Relaxed structures from a DFT study of Ta on Hf's site in HfZrO4 (P21)

They can include metastable forms and reference structures, such as a clean host or a free molecule. Learned potentials proposed many of the starting structures, and made any amorphous part.

A periodic cell (Hf15O64TaZr16, charge -2, net moment 1 μB), relaxed in DD-RSH-CAM:
96
Lattice="-0.0046 0 10.5321 10.0993 0 5.2652 -0.0023 10.1551 5.266" pbc="T T T"
Zr 1.17 2.628 2.46
O 2.824 3.331 3.405
O 0.183 1.311 3.813
O 5.198 1.258 3.843
O 0.169 6.375 3.87
O 0.152 3.849 4.107
O 2.807 0.722 4.488
O 7.877 0.752 4.569
O 2.881 5.771 4.57
Hf 3.865 2.495 5.085
Hf 1.204 5.084 5.485
O 2.112 8.049 5.861
O 2.203 3.262 5.989
O 7.253 3.264 6.013
O 4.866 1.239 6.455
O 10.036 1.241 6.485
O 4.887 6.302 6.478
O 4.892 3.769 6.761
O 2.186 0.728 7.183
O 7.262 0.738 7.181
O 2.183 5.712 7.243
O 7.235 5.812 7.207
Zr 1.174 2.54 7.741
Zr 1.203 7.663 7.734
Zr 6.225 2.494 7.776
Zr 6.215 7.602 7.766
Zr 3.675 10.032 7.99
Zr 8.962 0.006 8.055
Zr 3.853 5.01 8.132
Zr 8.898 5.103 8.112
O 7.879 3.299 8.648
O 2.949 8.191 8.632
O 7.92 8.335 8.642
O 2.846 3.195 8.675
O 0.022 1.407 8.98
O 5.178 1.229 9.089
O 5.229 6.298 9.123
O 0.144 6.394 9.146
O 5.233 8.854 9.339
O 5.173 3.75 9.437
O 0.161 3.863 9.376
O 0.138 8.916 9.375
O 7.896 0.773 9.794
O 7.89 5.818 9.844
O 2.818 0.616 9.861
O 2.846 5.82 9.852
Hf 8.923 2.543 10.375
Hf 3.887 7.578 10.394
Hf 8.96 7.641 10.373
Hf 3.756 2.425 10.491
Hf 6.231 5.016 10.726
Hf 1.151 5.15 10.722
Hf 6.208 10.132 10.688
Hf 1.17 10.151 10.704
O 2.204 8.374 11.249
O 7.275 3.283 11.287
O 2.197 3.478 11.266
O 7.238 8.35 11.256
O 4.985 1.234 11.686
O 9.942 1.271 11.674
O 4.883 6.305 11.739
O 9.918 6.332 11.76
O 9.847 8.842 11.921
O 4.884 3.75 12.046
O 9.925 3.807 11.991
O 4.883 8.866 11.972
O 2.48 1.23 12.243
O 7.287 0.725 12.451
O 7.24 5.808 12.473
O 2.172 5.867 12.489
Zr 6.234 2.472 13.042
Zr 6.254 7.604 13.002
Zr 1.179 7.658 13.06
Zr 3.843 5.056 13.341
Zr 3.842 10.123 13.349
Zr 8.921 5.085 13.36
O 7.878 3.312 13.936
O 2.917 8.3 13.865
O 7.903 8.368 13.904
O 5.22 6.323 14.371
O 0.222 8.943 14.645
O 5.253 8.858 14.602
O 5.195 3.793 14.66
O 7.879 5.845 15.111
Hf 8.936 2.506 15.629
Hf 3.915 7.543 15.614
Hf 8.907 7.618 15.652
Hf 6.24 5.023 15.999
Hf 6.254 10.128 15.96
Ta 1.4 9.979 16.384
O 7.247 8.359 16.555
O 9.894 6.385 17.047
O 9.891 3.83 17.245
O 4.85 8.834 17.203
O 9.938 8.903 17.251
Zr 8.947 10.151 18.631

A periodic cell (Hf15O64TaZr16, charge -3), relaxed in DD-RSH-CAM:
96
Lattice="-0.0046 0 10.5321 10.0993 0 5.2652 -0.0023 10.1551 5.266" pbc="T T T"
O 2.205 0.67 1.673
Zr 1.176 2.491 2.384
Zr 3.835 0.029 2.724
O 2.844 3.262 3.299
O 5.173 1.284 3.737
O 0.19 1.264 3.839
O 0.185 6.335 3.881
O 0.145 3.807 4.107
O 2.807 0.768 4.433
O 7.84 0.769 4.526
O 2.901 5.681 4.636
Hf 3.828 2.544 5.058
Hf 1.161 0.032 5.439
Hf 6.184 0.014 5.435
Hf 1.171 5.05 5.483
O 2.075 8.113 5.897
O 2.193 3.292 5.991
O 7.28 3.311 6.003
O 4.996 1.417 6.3
O 4.899 6.398 6.494
O 9.781 1.351 6.572
O 4.893 3.875 6.736
O 2.25 0.848 7.032
O 7.195 0.701 7.2
O 2.164 5.83 7.217
O 7.256 5.859 7.197
Zr 6.191 2.499 7.723
Zr 6.238 7.653 7.731
Zr 1.276 2.482 7.804
Zr 1.127 7.615 7.75
Zr 8.939 0.015 8.009
Zr 8.925 5.079 8.081
Zr 3.875 5.171 8.064
O 7.89 3.288 8.61
O 2.848 3.484 8.612
O 2.841 8.378 8.563
O 7.898 8.369 8.637
O 0.087 1.231 9.042
O 5.133 1.277 9.118
O 0.158 6.342 9.116
O 5.236 6.407 9.132
O 5.232 3.866 9.345
O 0.161 8.891 9.334
O 5.2 8.928 9.305
O 0.141 3.79 9.398
O 2.582 1.206 9.576
O 7.877 0.777 9.789
O 7.898 5.832 9.829
O 2.844 5.914 9.85
Hf 3.869 2.63 10.323
Hf 8.907 2.536 10.36
Hf 8.905 7.609 10.416
Hf 3.871 7.682 10.383
Hf 6.187 0.043 10.653
Hf 1.171 5.095 10.715
Hf 6.228 5.111 10.729
O 2.206 3.34 11.249
O 7.252 3.32 11.251
O 2.2 8.429 11.265
O 7.223 8.363 11.252
O 4.839 1.328 11.672
O 9.903 1.283 11.708
O 4.874 6.396 11.731
O 9.881 6.32 11.764
O 4.851 8.946 11.924
O 9.958 3.792 12.026
O 4.879 3.877 11.984
O 9.9 8.854 11.96
O 7.212 0.778 12.414
O 2.121 5.754 12.457
O 7.231 5.825 12.464
Zr 6.197 2.575 13.003
Zr 6.183 7.669 13.005
Zr 1.206 7.649 13.057
Zr 8.873 0.009 13.3
Zr 8.898 5.052 13.352
Zr 3.817 5.163 13.366
Zr 3.559 9.904 13.574
O 3.174 7.759 13.659
O 7.863 3.295 13.887
O 7.912 8.332 13.874
O 5.294 6.319 14.424
O 5.203 3.809 14.625
O 0.125 8.83 14.617
O 5.303 8.867 14.569
O 7.917 5.818 15.119
Hf 8.913 2.481 15.647
Hf 3.879 7.617 15.597
Hf 8.9 7.629 15.632
Ta 1.547 9.863 15.624
Hf 6.225 5.072 15.989
O 7.258 8.414 16.524
O 9.923 6.4 17.01
O 4.891 8.923 17.211
O 9.919 8.93 17.216
O 9.963 3.855 17.264
